Relaxed structures from a DFT study of a 3-layer stack of WS2 in AbA CaC AbA stacking; sites lettered from the bottom, anions in capitals

They can include metastable forms, forms that only their symmetry keeps from distorting, and reference structures, such as a clean host or a free molecule. Many lattices were held, and may come from another functional.

A free-standing sheet (6 S and 3 W atoms), relaxed in r2SCAN+rVV10:
9
Lattice="2.7482 -1.5867 0 2.7482 1.5867 0 0 0 30" pbc="T T F"
S 0 0 7.175
W 1.832 0 8.74
S 0 0 10.304
S 3.664 0 13.435
W 0 0 15
S 3.664 0 16.565
S 0 0 19.696
W 1.832 0 21.26
S 0 0 22.825

A free-standing sheet (6 S and 3 W atoms), relaxed in rev-vdW-DF2:
9
Lattice="2.7455 -1.5851 0 2.7455 1.5851 0 0 0 30" pbc="T T F"
S 0 0 7.211
W 1.83 0 8.79
S 0 0 10.369
S 3.661 0 13.42
W 0 0 15
S 3.661 0 16.58
S 0 0 19.631
W 1.83 0 21.21
S 0 0 22.789

A free-standing sheet (6 S and 3 W atoms), relaxed in LDA:
9
Lattice="2.7114 -1.5654 0 2.7114 1.5654 0 0 0 30" pbc="T T F"
S 0 0 7.361
W 1.808 0 8.926
S 0 0 10.492
S 3.615 0 13.433
W 0 0 15
S 3.615 0 16.567
S 0 0 19.508
W 1.808 0 21.074
S 0 0 22.639
